Relaxed crystal structures

Ca6La5AuGa18O6S36 (P1), relaxed in HSE06:
{"group": "P1", "cell": {"a": 18.268, "b": 11.111, "c": 11.074, "alpha": 106.99, "beta": 57.37, "gamma": 122.9}, "sites": [["Au", "1a", 0.655, 0.2988, 0.1067], ["Ca", "1a", 0.8745, 0.0071, 0.3993], ["Ca", "1a", 0.2011, 0.002, 0.4055], ["Ca", "1a", 0.5524, 0.0047, 0.4052], ["Ca", "1a", 0.2964, 0.5024, 0.599], ["Ca", "1a", 0.6492, 0.511, 0.5849], ["Ca", "1a", 0.987, 0.5074, 0.579], ["La", "1a", 0.0724, 0.3052, 0.0991], ["La", "1a", 0.4033, 0.3065, 0.0993], ["La", "1a", 0.2959, 0.8035, 0.9001], ["La", "1a", 0.9739, 0.808, 0.8919], ["La", "1a", 0.6404, 0.8126, 0.8921], ["Ga", "1a", 0.1097, 0.0246, 0.1264], ["Ga", "1a", 0.4379, 0.027, 0.1276], ["Ga", "1a", 0.7801, 0.0268, 0.1275], ["Ga", "1a", 0.4119, 0.5364, 0.8749], ["Ga", "1a", 0.7396, 0.5353, 0.8806], ["Ga", "1a", 0.0753, 0.5342, 0.8736], ["Ga", "1a", 0.1112, 0.2768, 0.3781], ["Ga", "1a", 0.4375, 0.2786, 0.38], ["Ga", "1a", 0.7818, 0.2781, 0.3762], ["Ga", "1a", 0.2488, 0.7889, 0.6205], ["Ga", "1a", 0.5781, 0.7878, 0.6245], ["Ga", "1a", 0.9108, 0.7862, 0.6271], ["Ga", "1a", 0.3063, 0.1584, 0.7488], ["Ga", "1a", 0.6317, 0.1555, 0.7553], ["Ga", "1a", 0.9668, 0.1551, 0.7548], ["Ga", "1a", 0.3039, 0.6549, 0.2555], ["Ga", "1a", 0.6261, 0.6465, 0.2617], ["Ga", "1a", 0.9621, 0.6462, 0.2598], ["O", "1a", 0.0669, 0.158, 0.2444], ["O", "1a", 0.3949, 0.1595, 0.2452], ["O", "1a", 0.7218, 0.119, 0.2848], ["O", "1a", 0.5424, 0.6741, 0.7631], ["O", "1a", 0.8684, 0.6723, 0.7737], ["O", "1a", 0.21, 0.6663, 0.7563], ["S", "1a", 0.1362, 0.8004, 0.6074], ["S", "1a", 0.4607, 0.7909, 0.618], ["S", "1a", 0.7964, 0.7933, 0.6137], ["S", "1a", 0.2343, 0.2885, 0.3819], ["S", "1a", 0.5686, 0.2852, 0.3604], ["S", "1a", 0.906, 0.2932, 0.3838], ["S", "1a", 0.2821, 0.5207, 0.8862], ["S", "1a", 0.6142, 0.5217, 0.8832], ["S", "1a", 0.9573, 0.5317, 0.8664], ["S", "1a", 0.2331, 0.0192, 0.114], ["S", "1a", 0.57, 0.0444, 0.1162], ["S", "1a", 0.9039, 0.0155, 0.11], ["S", "1a", 0.9653, 0.2208, 0.5813], ["S", "1a", 0.2958, 0.221, 0.5848], ["S", "1a", 0.6381, 0.2403, 0.5887], ["S", "1a", 0.355, 0.7249, 0.4198], ["S", "1a", 0.6816, 0.7201, 0.4219], ["S", "1a", 0.014, 0.7177, 0.4263], ["S", "1a", 0.146, 0.4869, 0.3128], ["S", "1a", 0.4671, 0.4867, 0.3233], ["S", "1a", 0.807, 0.4786, 0.3129], ["S", "1a", 0.3584, 0.9947, 0.6791], ["S", "1a", 0.6889, 0.9971, 0.6783], ["S", "1a", 0.0226, 0.9928, 0.6787], ["S", "1a", 0.145, 0.0885, 0.9152], ["S", "1a", 0.4702, 0.0846, 0.9169], ["S", "1a", 0.8082, 0.088, 0.9226], ["S", "1a", 0.4217, 0.5927, 0.0836], ["S", "1a", 0.7334, 0.554, 0.0994], ["S", "1a", 0.083, 0.5874, 0.0847], ["S", "1a", 0.2967, 0.8199, 0.1856], ["S", "1a", 0.6364, 0.8133, 0.1683], ["S", "1a", 0.9641, 0.8197, 0.1848], ["S", "1a", 0.4255, 0.3326, 0.8084], ["S", "1a", 0.7369, 0.3181, 0.851], ["S", "1a", 0.0863, 0.328, 0.8161]]}

Ca6La6BiGa17O6S36 (P1), relaxed in HSE06:
{"group": "P1", "cell": {"a": 18.389, "b": 9.385, "c": 9.355, "alpha": 90.05, "beta": 91.06, "gamma": 88.74}, "sites": [["Bi", "1a", 0.5016, 0.1801, 0.7775], ["Ca", "1a", 0.0027, 0.002, 0.4076], ["Ca", "1a", 0.3274, -0.019, 0.4204], ["Ca", "1a", 0.6735, 0.0084, 0.4017], ["Ca", "1a", 0.3344, 0.4852, 0.5862], ["Ca", "1a", 0.6783, 0.5059, 0.5703], ["Ca", "1a", 0.9973, 0.5018, 0.594], ["La", "1a", 0.0048, 0.3057, 0.1006], ["La", "1a", 0.3332, 0.2909, 0.1047], ["La", "1a", 0.6734, 0.3197, 0.0874], ["La", "1a", 0.3246, 0.7858, 0.9103], ["La", "1a", 0.6616, 0.8188, 0.8925], ["La", "1a", 0.996, 0.8083, 0.9], ["Ga", "1a", 0.1409, 0.0238, 0.1302], ["Ga", "1a", 0.4689, 0.0222, 0.1124], ["Ga", "1a", 0.8109, 0.0378, 0.1141], ["Ga", "1a", 0.1873, 0.5234, 0.8818], ["Ga", "1a", 0.5264, 0.548, 0.8828], ["Ga", "1a", 0.8599, 0.5413, 0.8789], ["Ga", "1a", 0.1426, 0.2778, 0.3788], ["Ga", "1a", 0.4807, 0.2796, 0.3635], ["Ga", "1a", 0.8135, 0.2877, 0.3648], ["Ga", "1a", 0.1859, 0.7766, 0.6318], ["Ga", "1a", 0.5177, 0.7958, 0.6285], ["Ga", "1a", 0.8569, 0.7902, 0.6242], ["Ga", "1a", 0.1656, 0.1536, 0.7494], ["Ga", "1a", 0.8352, 0.1662, 0.7414], ["Ga", "1a", 0.1642, 0.6507, 0.2603], ["Ga", "1a", 0.5006, 0.6512, 0.2649], ["Ga", "1a", 0.8348, 0.6675, 0.2506], ["O", "1a", 0.0933, 0.161, 0.2441], ["O", "1a", 0.432, 0.1719, 0.2231], ["O", "1a", 0.7641, 0.1749, 0.2285], ["O", "1a", 0.2327, 0.6617, 0.7725], ["O", "1a", 0.56, 0.7084, 0.7901], ["O", "1a", 0.9062, 0.6721, 0.7607], ["S", "1a", 0.0661, 0.7858, 0.6189], ["S", "1a", 0.398, 0.7806, 0.6228], ["S", "1a", 0.7368, 0.7959, 0.6111], ["S", "1a", 0.2628, 0.2772, 0.3863], ["S", "1a", 0.6011, 0.2866, 0.3669], ["S", "1a", 0.933, 0.2902, 0.3797], ["S", "1a", 0.0672, 0.5173, 0.8881], ["S", "1a", 0.408, 0.4962, 0.8838], ["S", "1a", 0.7406, 0.5372, 0.8844], ["S", "1a", 0.2601, 0.0044, 0.1293], ["S", "1a", 0.5879, 0.0419, 0.071], ["S", "1a", 0.9311, 0.0229, 0.111], ["S", "1a", 0.0831, 0.2191, 0.58], ["S", "1a", 0.417, 0.2107, 0.5584], ["S", "1a", 0.7544, 0.2266, 0.5663], ["S", "1a", 0.2459, 0.7073, 0.4321], ["S", "1a", 0.5807, 0.7162, 0.4358], ["S", "1a", 0.9158, 0.7253, 0.4227], ["S", "1a", 0.0824, 0.4862, 0.321], ["S", "1a", 0.4174, 0.4866, 0.3173], ["S", "1a", 0.7542, 0.4974, 0.3051], ["S", "1a", 0.2459, 0.9799, 0.6885], ["S", "1a", 0.5858, 0.9978, 0.6578], ["S", "1a", 0.9168, 0.9946, 0.6803], ["S", "1a", 0.0844, 0.0857, 0.9175], ["S", "1a", 0.3924, 0.0573, 0.9194], ["S", "1a", 0.7518, 0.0963, 0.9042], ["S", "1a", 0.2459, 0.5737, 0.094], ["S", "1a", 0.5838, 0.5929, 0.0956], ["S", "1a", 0.919, 0.5947, 0.0882], ["S", "1a", 0.0821, 0.822, 0.1886], ["S", "1a", 0.4185, 0.8233, 0.1984], ["S", "1a", 0.7515, 0.8386, 0.1806], ["S", "1a", 0.2475, 0.3213, 0.8148], ["S", "1a", 0.6019, 0.3774, 0.7904], ["S", "1a", 0.9158, 0.3324, 0.8142]]}

Ca6La5InGa18O6S36 (P1), relaxed in HSE06:
{"group": "P1", "cell": {"a": 18.174, "b": 9.28, "c": 9.362, "alpha": 89.42, "beta": 90.02, "gamma": 90.41}, "sites": [["Ga", "1a", 0.5003, 0.1639, 0.7375], ["Ca", "1a", 0.0006, 0.006, 0.4016], ["Ca", "1a", 0.3349, 0.0003, 0.4019], ["Ca", "1a", 0.6691, 0.0025, 0.3985], ["Ca", "1a", 0.334, 0.4968, 0.5859], ["Ca", "1a", 0.6651, 0.5055, 0.5861], ["Ca", "1a", 0.9997, 0.4972, 0.5883], ["In", "1a", 0.0075, 0.3344, 0.1305], ["La", "1a", 0.3385, 0.3092, 0.0947], ["La", "1a", 0.6719, 0.315, 0.0909], ["La", "1a", 0.3262, 0.81, 0.8974], ["La", "1a", 0.663, 0.8153, 0.8924], ["La", "1a", 0.9944, 0.8144, 0.9007], ["Ga", "1a", 0.141, 0.0472, 0.108], ["Ga", "1a", 0.4776, 0.0358, 0.1147], ["Ga", "1a", 0.8168, 0.0527, 0.1064], ["Ga", "1a", 0.1858, 0.53, 0.8873], ["Ga", "1a", 0.5228, 0.5381, 0.8744], ["Ga", "1a", 0.8561, 0.5364, 0.8743], ["Ga", "1a", 0.1458, 0.2923, 0.3649], ["Ga", "1a", 0.4785, 0.2874, 0.3667], ["Ga", "1a", 0.8118, 0.2983, 0.3608], ["Ga", "1a", 0.1876, 0.7865, 0.629], ["Ga", "1a", 0.5219, 0.7902, 0.6207], ["Ga", "1a", 0.8559, 0.7952, 0.623], ["Ga", "1a", 0.1676, 0.1596, 0.7368], ["Ga", "1a", 0.834, 0.171, 0.7287], ["Ga", "1a", 0.1666, 0.6708, 0.2545], ["Ga", "1a", 0.5001, 0.6644, 0.2508], ["Ga", "1a", 0.8358, 0.6672, 0.2521], ["O", "1a", 0.0961, 0.1902, 0.2193], ["O", "1a", 0.4304, 0.1713, 0.2301], ["O", "1a", 0.7666, 0.185, 0.22], ["O", "1a", 0.2306, 0.6751, 0.7749], ["O", "1a", 0.5705, 0.6752, 0.7583], ["O", "1a", 0.9006, 0.6873, 0.7706], ["S", "1a", 0.0665, 0.7808, 0.624], ["S", "1a", 0.4007, 0.7904, 0.6137], ["S", "1a", 0.7347, 0.7961, 0.6095], ["S", "1a", 0.2666, 0.2909, 0.3769], ["S", "1a", 0.5996, 0.2929, 0.374], ["S", "1a", 0.9344, 0.2991, 0.3729], ["S", "1a", 0.0635, 0.5069, 0.9093], ["S", "1a", 0.4013, 0.5239, 0.8814], ["S", "1a", 0.7344, 0.5283, 0.8804], ["S", "1a", 0.2629, 0.0244, 0.1098], ["S", "1a", 0.5992, 0.0246, 0.107], ["S", "1a", 0.939, 0.0594, 0.1004], ["S", "1a", 0.0856, 0.2202, 0.5652], ["S", "1a", 0.4175, 0.2222, 0.5689], ["S", "1a", 0.7508, 0.2247, 0.5595], ["S", "1a", 0.2481, 0.7201, 0.4279], ["S", "1a", 0.5825, 0.7263, 0.4188], ["S", "1a", 0.9173, 0.725, 0.4233], ["S", "1a", 0.0829, 0.5003, 0.3189], ["S", "1a", 0.417, 0.4945, 0.3133], ["S", "1a", 0.7489, 0.5043, 0.3128], ["S", "1a", 0.2513, 0.9945, 0.6727], ["S", "1a", 0.5837, 0.9984, 0.6729], ["S", "1a", 0.918, 1.0025, 0.6719], ["S", "1a", 0.084, 0.0878, 0.899], ["S", "1a", 0.4179, 0.0913, 0.9068], ["S", "1a", 0.7528, 0.098, 0.9008], ["S", "1a", 0.2484, 0.5894, 0.0906], ["S", "1a", 0.5823, 0.5949, 0.0818], ["S", "1a", 0.9164, 0.582, 0.0859], ["S", "1a", 0.084, 0.8407, 0.1878], ["S", "1a", 0.417, 0.8317, 0.1809], ["S", "1a", 0.7596, 0.8433, 0.1733], ["S", "1a", 0.2475, 0.3338, 0.8094], ["S", "1a", 0.5819, 0.3348, 0.8077], ["S", "1a", 0.9144, 0.3414, 0.7944]]}

Ca6La5InGa18O6S36 (P1), relaxed in HSEsol:
{"group": "P1", "cell": {"a": 17.915, "b": 9.196, "c": 9.258, "alpha": 89.54, "beta": 89.86, "gamma": 90.3}, "sites": [["Ga", "1a", 0.5003, 0.1639, 0.7375], ["Ca", "1a", 0.0026, 0.012, 0.3988], ["Ca", "1a", 0.3366, 0.0064, 0.399], ["Ca", "1a", 0.672, 0.0088, 0.3947], ["Ca", "1a", 0.3303, 0.5045, 0.5903], ["Ca", "1a", 0.6631, 0.5105, 0.5886], ["Ca", "1a", 0.9967, 0.5047, 0.5939], ["In", "1a", 0.0051, 0.3313, 0.1271], ["La", "1a", 0.3377, 0.3115, 0.0948], ["La", "1a", 0.671, 0.316, 0.0916], ["La", "1a", 0.3274, 0.8119, 0.8957], ["La", "1a", 0.6638, 0.8162, 0.8915], ["La", "1a", 0.9955, 0.8145, 0.8992], ["Ga", "1a", 0.1398, 0.047, 0.1095], ["Ga", "1a", 0.4766, 0.0355, 0.1166], ["Ga", "1a", 0.8149, 0.0502, 0.1099], ["Ga", "1a", 0.1876, 0.5294, 0.8809], ["Ga", "1a", 0.5241, 0.5374, 0.8714], ["Ga", "1a", 0.858, 0.5329, 0.8713], ["Ga", "1a", 0.1436, 0.294, 0.3669], ["Ga", "1a", 0.4768, 0.2887, 0.3698], ["Ga", "1a", 0.8101, 0.297, 0.365], ["Ga", "1a", 0.1899, 0.7865, 0.623], ["Ga", "1a", 0.5237, 0.7909, 0.6167], ["Ga", "1a", 0.8578, 0.7925, 0.6189], ["Ga", "1a", 0.1668, 0.1599, 0.7376], ["Ga", "1a", 0.8345, 0.1694, 0.7319], ["Ga", "1a", 0.1659, 0.6698, 0.2511], ["Ga", "1a", 0.5, 0.6645, 0.2498], ["Ga", "1a", 0.836, 0.6649, 0.2503], ["O", "1a", 0.0927, 0.1859, 0.2253], ["O", "1a", 0.4282, 0.1683, 0.2358], ["O", "1a", 0.7631, 0.1771, 0.2296], ["O", "1a", 0.2353, 0.6674, 0.7619], ["O", "1a", 0.5729, 0.6709, 0.7511], ["O", "1a", 0.905, 0.6764, 0.7591], ["S", "1a", 0.0678, 0.7854, 0.6209], ["S", "1a", 0.4014, 0.7942, 0.6113], ["S", "1a", 0.7357, 0.7979, 0.6074], ["S", "1a", 0.2655, 0.2949, 0.3781], ["S", "1a", 0.5989, 0.296, 0.3759], ["S", "1a", 0.9334, 0.3014, 0.375], ["S", "1a", 0.0645, 0.5103, 0.9046], ["S", "1a", 0.4017, 0.5255, 0.8806], ["S", "1a", 0.7354, 0.5286, 0.8792], ["S", "1a", 0.2625, 0.0259, 0.1095], ["S", "1a", 0.599, 0.0257, 0.1071], ["S", "1a", 0.9381, 0.0588, 0.102], ["S", "1a", 0.0835, 0.2255, 0.5697], ["S", "1a", 0.4154, 0.2264, 0.5734], ["S", "1a", 0.7495, 0.2289, 0.567], ["S", "1a", 0.2501, 0.7246, 0.4193], ["S", "1a", 0.5847, 0.7301, 0.4131], ["S", "1a", 0.9196, 0.7284, 0.4166], ["S", "1a", 0.0807, 0.5013, 0.316], ["S", "1a", 0.4155, 0.4964, 0.3139], ["S", "1a", 0.7478, 0.5037, 0.3124], ["S", "1a", 0.252, 0.9953, 0.6728], ["S", "1a", 0.5852, 0.9992, 0.6719], ["S", "1a", 0.9191, 0.0003, 0.6732], ["S", "1a", 0.0815, 0.0937, 0.9014], ["S", "1a", 0.4171, 0.0931, 0.908], ["S", "1a", 0.7515, 0.0993, 0.9036], ["S", "1a", 0.2491, 0.5922, 0.0857], ["S", "1a", 0.5833, 0.5966, 0.0796], ["S", "1a", 0.918, 0.5818, 0.0834], ["S", "1a", 0.0822, 0.839, 0.1844], ["S", "1a", 0.4154, 0.8304, 0.1792], ["S", "1a", 0.7581, 0.8387, 0.1705], ["S", "1a", 0.2495, 0.3297, 0.8107], ["S", "1a", 0.5836, 0.3324, 0.8086], ["S", "1a", 0.9179, 0.3339, 0.8025]]}
